Relaxed structures: In0.875Ga0.125As/In0.1875Al0.8125As0.5625Sb0.4375 on In0.625Al0.375As(001)

Each layer is strained to the substrate's lattice, and an alloy is one quasirandom cell.

Bulk In0.1875Al0.8125As0.5625Sb0.4375, strained in its (001) plane (13 Al, 9 As, 3 In and 7 Sb atoms), relaxed in r2SCAN+rVV10:
32
Lattice="8.3835 0 0 0 8.3835 0 0 0 11.9397" pbc="T T T"
In 8.295 8.356 0.64
Al 4.315 0.11 0.751
Al 8.359 4.187 0.764
Al 4.213 4.103 0.861
As 2.074 4.148 2.147
As 6.307 4.178 2.184
Sb 2.155 0.037 2.268
As 6.238 0.037 2.288
Al 6.261 6.257 3.533
Al 6.36 2.16 3.648
Al 2.124 6.133 3.608
Al 1.998 2.251 3.728
As 8.35 2.279 5.111
Sb 8.355 6.164 5.102
Sb 4.199 2.162 5.218
Sb 4.223 6.216 5.2
In 8.36 0.117 6.566
Al 4.214 8.371 6.701
Al 8.348 4.113 6.774
Al 4.215 4.196 6.896
As 6.311 4.147 8.243
As 2.063 4.235 8.158
Sb 2.13 8.311 8.267
Sb 6.253 0.026 8.353
Al 1.998 6.132 9.728
Al 6.378 6.129 9.709
In 2.127 2.201 9.832
Al 6.28 2.24 9.817
As 8.282 2.232 11.231
As 8.367 6.119 11.154
Sb 4.203 6.241 11.239
As 4.316 2.161 11.318

A superlattice of the two layers (20 Al, 37 As, 3 Ga, 25 In and 11 Sb atoms), relaxed in r2SCAN:
96
Lattice="8.3835 0 0 0 8.3835 0 0 0 36.342" pbc="T T T"
In 0.009 0.083 0.664
In 8.362 4.118 0.704
In 4.173 0.01 0.755
Ga 4.212 4.164 0.813
As 2.164 4.16 2.201
As 6.217 4.169 2.228
As 2.064 0.037 2.287
As 6.31 0.022 2.253
In 6.276 2.099 3.833
In 2.085 6.269 3.775
In 6.294 6.284 3.779
In 2.107 2.12 3.869
As 4.191 6.292 5.332
As 4.213 2.094 5.427
As 8.362 2.103 5.411
As 8.38 6.282 5.353
In 4.219 4.228 6.938
In 4.214 8.35 6.946
In 8.355 4.217 6.95
In 8.357 8.36 6.958
As 2.106 0 8.478
As 2.099 4.198 8.455
As 6.284 4.298 8.557
As 6.272 8.283 8.578
In 2.119 2.111 10.019
In 6.273 2.111 10.024
In 2.115 6.279 10.021
Ga 6.275 6.277 10.031
As 8.292 6.297 11.449
As 0.008 2.092 11.549
As 4.288 6.214 11.52
As 4.194 2.184 11.615
In 0 4.225 13.047
Ga 4.211 4.221 12.994
In 4.217 8.366 13.058
In 8.365 8.357 13.069
As 2.229 4.235 14.47
As 6.171 4.211 14.469
As 2.104 8.363 14.604
As 6.286 8.379 14.649
In 2.144 2.144 16.076
In 6.252 2.167 16.094
In 6.23 6.23 16.13
In 2.161 6.26 16.152
As 0.004 2.238 17.598
As 8.375 6.153 17.625
As 4.202 2.115 17.728
As 4.211 6.291 17.81
In 8.314 0.009 19.004
Al 4.284 0.045 19.091
Al 0 4.188 19.085
Al 4.197 4.17 19.108
As 2.094 4.169 20.463
As 6.29 4.172 20.453
Sb 2.159 0.031 20.639
As 6.224 0.047 20.603
Al 6.26 6.249 21.824
Al 6.337 2.17 21.949
Al 2.017 2.269 22.045
Al 2.12 6.126 21.953
As 8.345 2.289 23.401
Sb 8.338 6.159 23.417
Sb 4.202 2.168 23.549
Sb 4.235 6.212 23.517
In 8.352 0.126 24.864
Al 4.216 8.368 25.017
Al 8.342 4.108 25.082
Al 4.219 4.2 25.219
As 2.058 4.232 26.466
As 6.316 4.142 26.558
Sb 2.123 8.306 26.571
Sb 6.254 0.025 26.667
Al 1.993 6.126 28.034
Al 6.38 6.124 28.018
In 2.121 2.197 28.141
Al 6.282 2.238 28.131
As 8.28 2.223 29.549
As 8.366 6.115 29.464
Sb 4.202 6.222 29.542
As 4.316 2.171 29.624
In 8.296 8.344 30.901
Al 4.319 0.104 30.962
Al 8.353 4.184 31.013
Al 4.215 4.098 31.131
As 2.057 4.135 32.404
Sb 2.185 0.026 32.492
As 6.213 0.019 32.52
As 6.319 4.174 32.459
Al 2.133 6.134 33.842
Al 6.244 6.264 33.806
Al 6.365 2.123 33.891
Al 1.986 2.22 33.968
As 8.349 2.117 35.344
Sb 8.374 6.275 35.325
Sb 4.195 2.207 35.432
Sb 4.197 6.161 35.468
